Relaxed structures: Aea2 Si2CN4(100) on I-42d CuInSe2(110)

3 cells of Si2CN4(100) on 2 of CuInSe2(110), with [011] along [1-11]; the film is strained by −2.1% and −4.0% in the plane and +2.8% along its normal. The learned potential PET-MAD placed the film on the substrate, for up to three pairs of terminations. DFT then relaxed up to 6 Å on each side of the interface, with the rest of the substrate held and the rest of the film rigid, and the same atoms of each slab alone.

The interface (21 C, 22 Cu, 22 In, 84 N, 44 Se and 42 Si atoms), relaxed in r2SCAN+rVV10:
235
Lattice="7.1032 0 0 2.323 13.3781 0 0 0 53.76" pbc="T T F"
Se 2.553 0.927 6.604
Se 7.266 7.616 6.604
Se 4.715 4.078 6.771
Se 2.325 10.767 6.771
Cu 2.667 3.074 7.493
In 5.195 6.515 7.476
Cu 7.38 9.763 7.493
In 2.805 13.204 7.476
Cu 3.309 0.126 8.713
Cu 8.022 6.815 8.713
Se 1.193 4.343 8.817
Se 5.906 11.032 8.817
In 5.916 3.265 8.918
In 3.526 9.954 8.918
Se 5.732 0.689 9.049
Se 3.342 7.378 9.049
Se 2.285 0.762 10.817
Se 6.998 7.451 10.817
In 2.359 3.377 10.941
Cu 4.705 6.684 10.924
In 7.072 10.066 10.941
Cu 9.418 13.373 10.924
Se 4.801 4.273 11.075
Se 2.411 10.962 11.075
Se 5.988 0.937 12.865
Se 3.598 7.626 12.865
In 3.552 0 12.989
Cu 5.908 3.345 12.989
In 1.161 6.689 12.989
Cu 3.518 10.034 12.989
Se 1.099 4.08 13.112
Se 5.812 10.769 13.112
Se 4.65 4.08 14.911
Se 2.26 10.769 14.911
In 0 0 15.034
Cu 2.357 3.345 15.034
In 4.713 6.689 15.034
Cu 7.07 10.034 15.034
Se 2.436 0.937 15.158
Se 7.149 7.626 15.158
Se 1.241 4.282 16.957
Se 5.954 10.971 16.957
Cu 3.552 0 17.08
In 5.908 3.345 17.08
Cu 1.161 6.689 17.08
In 3.518 10.034 17.08
Se 5.845 0.735 17.204
Se 3.455 7.424 17.204
Se 2.294 0.735 19.002
Se 7.007 7.424 19.002
Cu 0 0 19.126
In 2.357 3.345 19.126
Cu 4.713 6.689 19.126
In 7.07 10.034 19.126
Se 4.793 4.282 19.249
Se 2.403 10.971 19.249
Se 5.988 0.937 21.048
Se 3.598 7.626 21.048
In 3.552 0 21.172
Cu 5.908 3.345 21.172
In 1.161 6.689 21.172
Cu 3.518 10.034 21.172
Se 1.099 4.08 21.295
Se 5.812 10.769 21.295
Se 4.552 4.096 22.977
Se 2.287 10.762 23.087
Cu 2.333 3.206 23.173
In 4.717 6.691 23.2
In 9.389 13.362 23.22
Se 7.126 7.695 23.321
Cu 7.063 10.122 23.272
Se 2.431 0.835 23.407
Se 1.047 4.268 24.897
Cu 1.175 6.635 25.14
In 5.711 3.326 25.15
In 3.626 10.087 25.229
Se 3.427 7.471 25.333
Se 5.755 0.733 25.352
Se 6.095 10.939 25.351
Cu 5.775 13.349 25.455
Cu 5.034 6.427 26.654
Cu 2.703 13.263 26.71
Se 2.224 1.311 27.167
In 2.044 3.996 27.233
Se 4.647 4.213 27.289
Se 7.173 7.174 27.258
In 7.404 9.822 27.373
Se 2.627 11.022 27.387
N 1.155 4.645 29.073
Si 2.321 0.898 29.43
Si 7.375 6.096 29.366
N 6.881 9.846 29.412
N 5.829 13.035 29.631
N 0.757 0.279 29.705
N 5.832 5.782 29.966
Si 6.06 11.244 30.033
C 4.712 5.342 30.053
C 6.848 0.719 30.181
N 3.582 4.963 30.154
Si 2.13 4.102 30.377
N 2.428 9.524 30.411
C 3.47 10.125 30.433
N 2.449 2.351 30.497
N 8.007 7.211 30.549
Si 7.908 8.982 30.549
N 4.512 10.741 30.476
N 5.804 1.129 30.659
Si 4.548 0.032 30.967
N 7.256 11.791 31.184
N 1.466 4.714 31.884
Si 1.384 6.446 32.071
Si 2.998 2.127 32.167
N 7.408 9.314 32.179
N 3.64 0.563 32.303
N 4.137 3.344 32.398
N 2.901 7.003 32.546
C 3.942 7.583 32.647
Si 7.372 10.957 32.634
C 5.29 3.433 32.736
N 3.546 12.667 32.695
N 4.973 8.203 32.752
N 6.41 3.569 33.113
C 2.595 12.049 33.114
Si 0.948 3.818 33.287
Si 6.574 8.288 33.272
Si 5.13 12.818 33.295
N 1.841 2.367 33.406
N 7.407 6.798 33.392
N 5.95 11.344 33.505
N 8.718 11.473 33.53
N 2.649 0.133 34.843
N 1.056 4.593 34.843
N 6.565 9.052 34.843
Si 1.757 1.577 34.958
Si 7.266 6.037 34.958
Si 5.673 10.496 34.958
N 7.199 1.608 35.257
N 5.606 6.068 35.257
N 4.013 10.527 35.257
C 6.236 0.933 35.504
C 4.642 5.393 35.504
C 3.049 9.852 35.504
N 5.255 0.307 35.742
N 3.661 4.766 35.742
N 2.068 9.226 35.742
Si 2.144 4.178 36.107
Si 7.654 8.638 36.107
Si 6.06 13.097 36.107
N 2.379 2.504 36.249
N 7.889 6.964 36.249
N 6.295 11.423 36.249
N 3.183 0.275 37.619
N 1.59 4.734 37.619
N 7.1 9.194 37.619
Si 2.94 1.948 37.759
Si 1.346 6.407 37.759
Si 6.856 10.867 37.759
N 4.456 2.543 38.117
N 2.863 7.002 38.117
N 8.373 11.462 38.117
C 5.44 3.166 38.359
C 3.846 7.625 38.359
C 2.253 12.084 38.359
N 6.405 3.835 38.609
N 4.812 8.295 38.609
N 3.219 12.754 38.609
Si 0.962 3.807 38.908
Si 6.472 8.267 38.908
Si 4.879 12.726 38.908
N 1.855 2.364 39.025
N 7.365 6.824 39.025
N 5.772 11.283 39.025
N 2.649 0.133 40.444
N 1.056 4.593 40.444
N 6.565 9.052 40.444
Si 1.757 1.577 40.559
Si 7.266 6.037 40.559
Si 5.673 10.496 40.559
N 7.199 1.608 40.858
N 5.606 6.068 40.858
N 4.013 10.527 40.858
C 6.236 0.933 41.105
C 4.642 5.393 41.105
C 3.049 9.852 41.105
N 5.255 0.307 41.343
N 3.661 4.766 41.343
N 2.068 9.226 41.343
Si 2.144 4.178 41.708
Si 7.654 8.638 41.708
Si 6.06 13.097 41.708
N 2.379 2.504 41.85
N 7.889 6.964 41.85
N 6.295 11.423 41.85
N 3.149 0.28 43.207
N 1.556 4.74 43.207
N 7.066 9.199 43.207
Si 2.993 1.973 43.353
Si 1.4 6.432 43.353
Si 6.91 10.892 43.353
N 4.505 2.704 43.638
N 2.912 7.164 43.638
N 8.421 11.623 43.638
C 5.513 3.132 44.128
C 3.919 7.591 44.128
C 2.326 12.05 44.128
N 6.502 3.606 44.636
Si 1.079 3.82 44.586
N 4.909 8.065 44.636
Si 6.589 8.279 44.586
N 3.315 12.525 44.636
Si 4.996 12.739 44.586
N 1.941 2.352 44.657
N 7.451 6.811 44.657
N 5.858 11.27 44.657
N 3.169 0.31 45.954
N 1.576 4.77 45.954
N 7.085 9.229 45.954
Si 2.362 1.792 46.277
Si 7.872 6.251 46.277
Si 6.278 10.71 46.277
Si 2.998 4.349 46.757
Si 8.507 8.809 46.757
Si 6.914 13.268 46.757
N 5.631 1.165 46.981
C 6.848 1.246 47.03
N 4.038 5.624 46.981
C 5.254 5.705 47.03
N 2.445 10.084 46.981
C 3.661 10.164 47.03
N 0.917 1.418 47.108
N 6.427 5.878 47.108
N 4.834 10.337 47.108
N 3.295 2.835 47.161
N 1.702 7.294 47.161
N 7.212 11.753 47.161

The strained slab of Aea2 Si2CN4(100) alone (21 C, 84 N and 42 Si atoms), relaxed in r2SCAN+rVV10:
147
Lattice="7.1032 0 0 2.323 13.3781 0 0 0 32" pbc="T T F"
N 7.245 1.169 6.843
N 2.729 0.034 7.264
N 5.933 8.957 7.44
C 6.266 0.782 7.476
Si 1.65 1.173 7.558
N 7.162 4.245 7.627
N 2.806 4.815 7.563
C 3.858 5.374 7.655
N 4.891 6.029 7.712
N 1.604 9.228 7.809
C 2.602 9.878 7.835
Si 6.497 5.672 7.931
Si 5.235 10.329 7.897
N 3.593 10.607 7.852
N 5.34 0.396 8.115
Si 1.509 4.056 8.416
Si 7.223 8.588 8.418
Si 6.125 13.149 8.502
N 1.951 2.401 8.68
N 7.41 6.888 8.687
N 6.171 11.451 8.764
N 4.258 3.129 10.018
N 1.509 4.744 10.031
N 2.707 7.295 10.043
N 3.423 0.433 10.087
Si 2.929 2.073 10.098
Si 1.256 6.43 10.085
N 7.071 9.194 10.063
Si 6.915 10.875 10.21
N 8.406 11.598 10.401
C 5.34 3.276 10.545
C 3.759 7.607 10.546
C 2.362 12.112 10.609
N 3.408 12.681 10.771
N 4.797 7.978 11.026
N 6.399 3.486 11.067
Si 0.942 3.789 11.337
Si 6.447 8.238 11.333
Si 5.014 12.805 11.283
N 1.927 2.395 11.463
N 7.407 6.831 11.461
N 5.859 11.327 11.48
N 2.64 0.13 12.857
N 1.047 4.59 12.857
N 6.556 9.049 12.857
Si 1.748 1.575 12.972
Si 7.257 6.034 12.972
Si 5.664 10.493 12.972
N 7.19 1.605 13.271
N 5.597 6.065 13.271
N 4.003 10.524 13.271
C 6.227 0.931 13.518
C 4.633 5.39 13.518
C 3.04 9.849 13.518
N 5.246 0.304 13.757
N 3.652 4.764 13.757
N 2.059 9.223 13.757
Si 2.135 4.176 14.121
Si 7.645 8.635 14.121
Si 6.051 13.094 14.121
N 2.37 2.502 14.264
N 7.88 6.961 14.264
N 6.286 11.42 14.264
N 3.174 0.272 15.633
N 1.581 4.731 15.633
N 7.091 9.191 15.633
Si 2.931 1.945 15.773
Si 1.337 6.405 15.773
Si 6.847 10.864 15.773
N 4.447 2.54 16.131
N 2.854 7 16.131
N 8.364 11.459 16.131
C 5.431 3.163 16.373
C 3.837 7.622 16.373
C 2.244 12.082 16.373
N 6.396 3.833 16.624
N 4.803 8.292 16.624
N 3.21 12.751 16.624
Si 0.953 3.805 16.922
Si 6.463 8.264 16.922
Si 4.87 12.723 16.922
N 1.846 2.361 17.039
N 7.356 6.821 17.039
N 5.763 11.28 17.039
N 2.64 0.13 18.458
N 1.047 4.59 18.458
N 6.556 9.049 18.458
Si 1.748 1.575 18.573
Si 7.257 6.034 18.573
Si 5.664 10.493 18.573
N 7.19 1.605 18.872
N 5.597 6.065 18.872
N 4.003 10.524 18.872
C 6.227 0.931 19.119
C 4.633 5.39 19.119
C 3.04 9.849 19.119
N 5.246 0.304 19.357
N 3.652 4.764 19.357
N 2.059 9.223 19.357
Si 2.135 4.176 19.722
Si 7.645 8.635 19.722
Si 6.051 13.094 19.722
N 2.37 2.502 19.864
N 7.88 6.961 19.864
N 6.286 11.42 19.864
N 3.14 0.278 21.221
N 1.547 4.737 21.221
N 7.057 9.196 21.221
Si 2.984 1.97 21.367
Si 1.391 6.429 21.367
Si 6.901 10.889 21.367
N 4.496 2.702 21.652
N 2.903 7.161 21.652
N 8.412 11.62 21.652
C 5.503 3.129 22.142
C 3.91 7.588 22.142
C 2.317 12.048 22.142
N 6.493 3.603 22.65
Si 1.07 3.817 22.6
N 4.9 8.062 22.65
Si 6.58 8.277 22.6
N 3.306 12.522 22.65
Si 4.987 12.736 22.6
N 1.932 2.349 22.671
N 7.442 6.808 22.671
N 5.849 11.268 22.671
N 3.16 0.307 23.969
N 1.567 4.767 23.969
N 7.077 9.226 23.969
Si 2.353 1.789 24.291
Si 7.862 6.248 24.291
Si 6.269 10.707 24.291
Si 2.989 4.347 24.772
Si 8.498 8.806 24.772
Si 6.905 13.265 24.772
N 5.622 1.162 24.995
C 6.839 1.243 25.044
N 4.029 5.621 24.995
C 5.245 5.702 25.044
N 2.436 10.081 24.995
C 3.652 10.162 25.044
N 0.908 1.415 25.122
N 6.418 5.875 25.122
N 4.825 10.334 25.122
N 3.286 2.832 25.176
N 1.693 7.291 25.176
N 7.203 11.751 25.176
